Relaxed structures from a DFT study of ZnCl2 adsorbed on Rh(111)

They can include metastable forms and reference structures, such as a clean host or a free molecule. Learned potentials proposed many of the starting structures, and made any amorphous part.

A slab (Cl2Rh64Zn), relaxed in rev-vdW-DF2 with the first 32 atoms held:
67
Lattice="10.7803 0 0 -5.3901 9.336 0 0 0 22.5" pbc="T T F"
Rh 0 1.556 6
Rh 2.695 1.556 6
Rh 5.39 1.556 6
Rh 8.085 1.556 6
Rh -1.347 3.89 6
Rh 1.347 3.89 6
Rh 4.043 3.89 6
Rh 6.738 3.89 6
Rh -2.695 6.224 6
Rh 0 6.224 6
Rh 2.695 6.224 6
Rh 5.39 6.224 6
Rh -4.043 8.558 6
Rh -1.348 8.558 6
Rh 1.348 8.558 6
Rh 4.043 8.558 6
Rh 1.347 0.778 8.2
Rh 4.043 0.778 8.2
Rh 6.738 0.778 8.2
Rh 9.433 0.778 8.2
Rh 0 3.112 8.2
Rh 2.695 3.112 8.2
Rh 5.39 3.112 8.2
Rh 8.085 3.112 8.2
Rh -1.347 5.446 8.2
Rh 1.347 5.446 8.2
Rh 4.043 5.446 8.2
Rh 6.738 5.446 8.2
Rh -2.695 7.78 8.2
Rh 0 7.78 8.2
Rh 2.695 7.78 8.2
Rh 5.39 7.78 8.2
Rh 2.682 4.672 10.342
Rh -0.009 9.332 10.342
Rh -0.001 0.007 10.363
Rh 2.691 0.021 10.392
Rh 8.078 0.008 10.363
Rh -1.351 2.339 10.367
Rh 1.356 2.333 10.39
Rh 4.037 2.337 10.381
Rh 6.733 2.351 10.376
Rh -0.009 4.667 10.367
Rh 5.394 4.666 10.377
Rh 8.068 4.665 10.39
Rh -1.359 7.007 10.366
Rh 1.34 7.005 10.363
Rh 4.041 7.003 10.363
Rh 6.733 7.006 10.366
Rh 5.416 1.517 12.493
Rh -0.015 1.56 12.533
Rh 8.089 1.551 12.53
Rh -1.347 3.895 12.533
Rh 1.33 3.914 12.527
Rh 4.004 3.942 12.494
Rh -2.699 6.237 12.527
Rh -0.008 6.232 12.529
Rh 2.683 6.237 12.526
Rh 5.374 6.248 12.535
Rh -1.343 8.549 12.53
Rh -4.055 8.561 12.528
Rh 1.342 8.557 12.528
Rh 4.034 8.564 12.524
Rh 2.689 1.561 12.66
Rh 6.731 3.896 12.656
Zn 4.726 2.726 14.605
Cl 2.788 1.651 15.144
Cl 6.622 3.874 15.141

A slab (Cl2Rh64Zn), relaxed in rev-vdW-DF2 with the first 32 atoms held:
67
Lattice="10.7803 0 0 -5.3901 9.336 0 0 0 22.5" pbc="T T F"
Rh 0 1.556 6
Rh 2.695 1.556 6
Rh 5.39 1.556 6
Rh 8.085 1.556 6
Rh -1.347 3.89 6
Rh 1.347 3.89 6
Rh 4.043 3.89 6
Rh 6.738 3.89 6
Rh -2.695 6.224 6
Rh 0 6.224 6
Rh 2.695 6.224 6
Rh 5.39 6.224 6
Rh -4.043 8.558 6
Rh -1.348 8.558 6
Rh 1.348 8.558 6
Rh 4.043 8.558 6
Rh 1.347 0.778 8.2
Rh 4.043 0.778 8.2
Rh 6.738 0.778 8.2
Rh 9.433 0.778 8.2
Rh 0 3.112 8.2
Rh 2.695 3.112 8.2
Rh 5.39 3.112 8.2
Rh 8.085 3.112 8.2
Rh -1.347 5.446 8.2
Rh 1.347 5.446 8.2
Rh 4.043 5.446 8.2
Rh 6.738 5.446 8.2
Rh -2.695 7.78 8.2
Rh 0 7.78 8.2
Rh 2.695 7.78 8.2
Rh 5.39 7.78 8.2
Rh 2.689 0.006 10.368
Rh 5.383 0.009 10.361
Rh 8.078 0.004 10.368
Rh 10.778 0.002 10.366
Rh 1.343 2.337 10.359
Rh 4.036 2.345 10.384
Rh 6.733 2.347 10.374
Rh 9.428 2.336 10.365
Rh -0.005 4.67 10.367
Rh 2.701 4.662 10.378
Rh 5.384 4.67 10.36
Rh 8.074 4.665 10.377
Rh -1.357 7.002 10.355
Rh 1.35 7.002 10.359
Rh 4.048 7 10.376
Rh 6.725 7.003 10.382
Rh 5.407 1.538 12.528
Rh -0.009 1.56 12.531
Rh 2.656 1.567 12.542
Rh 8.088 1.554 12.531
Rh -1.344 3.89 12.531
Rh 1.329 3.892 12.53
Rh -2.672 6.24 12.519
Rh -0.007 6.229 12.525
Rh 2.657 6.245 12.522
Rh -1.352 8.537 12.535
Rh -4.051 8.572 12.541
Rh 1.339 8.56 12.535
Rh 4.033 8.573 12.53
Rh 4.015 3.89 12.587
Rh 6.752 3.882 12.583
Rh 5.378 6.252 12.578
Cl 5.408 4.686 14.429
Zn 4.025 0.753 14.596
Cl 4.066 0.886 16.707

A slab (Cl2Rh64Zn), relaxed in rev-vdW-DF2 with the first 32 atoms held:
67
Lattice="10.7803 0 0 -5.3901 9.336 0 0 0 22.5" pbc="T T F"
Rh 0 1.556 6
Rh 2.695 1.556 6
Rh 5.39 1.556 6
Rh 8.085 1.556 6
Rh -1.347 3.89 6
Rh 1.347 3.89 6
Rh 4.043 3.89 6
Rh 6.738 3.89 6
Rh -2.695 6.224 6
Rh 0 6.224 6
Rh 2.695 6.224 6
Rh 5.39 6.224 6
Rh -4.043 8.558 6
Rh -1.348 8.558 6
Rh 1.348 8.558 6
Rh 4.043 8.558 6
Rh 1.347 0.778 8.2
Rh 4.043 0.778 8.2
Rh 6.738 0.778 8.2
Rh 9.433 0.778 8.2
Rh 0 3.112 8.2
Rh 2.695 3.112 8.2
Rh 5.39 3.112 8.2
Rh 8.085 3.112 8.2
Rh -1.347 5.446 8.2
Rh 1.347 5.446 8.2
Rh 4.043 5.446 8.2
Rh 6.738 5.446 8.2
Rh -2.695 7.78 8.2
Rh 0 7.78 8.2
Rh 2.695 7.78 8.2
Rh 5.39 7.78 8.2
Rh 2.691 0.011 10.362
Rh 5.389 0.005 10.364
Rh 8.082 0.002 10.36
Rh 10.773 0.004 10.366
Rh 1.348 2.339 10.357
Rh 4.034 2.346 10.373
Rh 6.731 2.34 10.361
Rh 9.429 2.338 10.361
Rh 0 4.676 10.357
Rh 2.698 4.676 10.427
Rh 5.376 4.672 10.376
Rh 8.079 4.669 10.366
Rh -1.345 7.002 10.362
Rh 1.349 6.998 10.373
Rh 4.033 6.998 10.376
Rh 6.73 7.004 10.363
Rh 2.675 1.548 12.525
Rh 5.39 1.537 12.523
Rh -0.011 1.562 12.53
Rh 8.082 1.562 12.523
Rh -1.358 3.893 12.528
Rh 1.288 3.867 12.539
Rh 6.76 3.903 12.527
Rh -2.701 6.234 12.528
Rh -0.032 6.226 12.528
Rh 5.409 6.243 12.521
Rh -4.043 8.564 12.528
Rh -1.362 8.563 12.527
Rh 1.324 8.583 12.524
Rh 4.054 8.582 12.525
Rh 4.088 3.863 12.609
Rh 2.684 6.287 12.605
Zn 2.408 4.519 14.62
Cl 4.473 3.548 15.027
Cl 2.554 6.806 15.012

A slab (Cl2Rh64Zn), relaxed in rev-vdW-DF2 with the first 32 atoms held:
67
Lattice="10.7803 0 0 -5.3901 9.336 0 0 0 22.5" pbc="T T F"
Rh 0 1.556 6
Rh 2.695 1.556 6
Rh 5.39 1.556 6
Rh 8.085 1.556 6
Rh -1.347 3.89 6
Rh 1.347 3.89 6
Rh 4.043 3.89 6
Rh 6.738 3.89 6
Rh -2.695 6.224 6
Rh 0 6.224 6
Rh 2.695 6.224 6
Rh 5.39 6.224 6
Rh -4.043 8.558 6
Rh -1.348 8.558 6
Rh 1.348 8.558 6
Rh 4.043 8.558 6
Rh 1.347 0.778 8.2
Rh 4.043 0.778 8.2
Rh 6.738 0.778 8.2
Rh 9.433 0.778 8.2
Rh 0 3.112 8.2
Rh 2.695 3.112 8.2
Rh 5.39 3.112 8.2
Rh 8.085 3.112 8.2
Rh -1.347 5.446 8.2
Rh 1.347 5.446 8.2
Rh 4.043 5.446 8.2
Rh 6.738 5.446 8.2
Rh -2.695 7.78 8.2
Rh 0 7.78 8.2
Rh 2.695 7.78 8.2
Rh 5.39 7.78 8.2
Rh 2.693 -0.001 10.361
Rh 1.343 2.343 10.36
Rh 4.055 2.327 10.388
Rh 6.732 2.332 10.363
Rh 9.413 2.33 10.387
Rh -0.003 4.683 10.378
Rh 2.688 4.672 10.361
Rh 5.387 4.671 10.359
Rh 8.08 4.67 10.359
Rh -1.348 7.008 10.37
Rh 1.338 7.017 10.431
Rh 4.038 7.01 10.354
Rh 6.734 7.003 10.362
Rh 0.002 9.332 10.37
Rh 2.684 9.335 10.366
Rh 5.375 9.335 10.366
Rh 0.006 1.558 12.527
Rh 2.67 1.562 12.527
Rh -1.356 3.878 12.52
Rh 1.347 3.88 12.529
Rh 4.035 3.89 12.528
Rh 6.728 3.926 12.52
Rh -2.729 6.23 12.524
Rh 2.758 6.188 12.531
Rh 5.39 6.227 12.526
Rh 4.073 8.545 12.532
Rh -4.057 8.569 12.527
Rh -1.404 8.565 12.526
Rh 5.335 1.589 12.564
Rh 8.118 1.584 12.561
Rh -0.074 6.202 12.609
Rh 1.337 8.545 12.604
Cl 6.714 0.879 14.413
Zn 1.629 6.783 14.573
Cl -0.516 6.252 15.113

A slab (Cl2Rh64Zn), relaxed in rev-vdW-DF2 with the first 32 atoms held:
67
Lattice="10.7803 0 0 -5.3901 9.336 0 0 0 22.5" pbc="T T F"
Rh 0 1.556 6
Rh 2.695 1.556 6
Rh 5.39 1.556 6
Rh 8.085 1.556 6
Rh -1.347 3.89 6
Rh 1.347 3.89 6
Rh 4.043 3.89 6
Rh 6.738 3.89 6
Rh -2.695 6.224 6
Rh 0 6.224 6
Rh 2.695 6.224 6
Rh 5.39 6.224 6
Rh -4.043 8.558 6
Rh -1.348 8.558 6
Rh 1.348 8.558 6
Rh 4.043 8.558 6
Rh 1.347 0.778 8.2
Rh 4.043 0.778 8.2
Rh 6.738 0.778 8.2
Rh 9.433 0.778 8.2
Rh 0 3.112 8.2
Rh 2.695 3.112 8.2
Rh 5.39 3.112 8.2
Rh 8.085 3.112 8.2
Rh -1.347 5.446 8.2
Rh 1.347 5.446 8.2
Rh 4.043 5.446 8.2
Rh 6.738 5.446 8.2
Rh -2.695 7.78 8.2
Rh 0 7.78 8.2
Rh 2.695 7.78 8.2
Rh 5.39 7.78 8.2
Rh 1.339 2.329 10.342
Rh -1.359 7.005 10.342
Rh 2.689 0.003 10.363
Rh 5.389 0 10.363
Rh 8.081 0.004 10.366
Rh 10.769 0.004 10.366
Rh 4.036 2.341 10.363
Rh 6.737 2.34 10.362
Rh -1.351 2.354 10.392
Rh -2.687 4.666 10.389
Rh -0.005 4.67 10.381
Rh 2.691 4.684 10.376
Rh 5.387 4.672 10.366
Rh 1.351 6.999 10.377
Rh 4.025 6.998 10.39
Rh 6.73 7 10.366
Rh 0.005 1.546 12.529
Rh 2.69 1.554 12.528
Rh 5.382 1.561 12.524
Rh 8.073 1.557 12.527
Rh 1.374 3.849 12.492
Rh 4.047 3.884 12.53
Rh 6.723 3.893 12.532
Rh -2.712 6.247 12.526
Rh 5.391 6.229 12.533
Rh -0.038 6.275 12.495
Rh -4.05 8.565 12.529
Rh -1.359 8.57 12.526
Rh 1.332 8.582 12.534
Rh 4.039 8.569 12.528
Rh -1.354 3.894 12.66
Rh 2.689 6.228 12.655
Zn 0.679 5.052 14.605
Cl -1.261 3.975 15.141
Cl 2.576 6.199 15.141
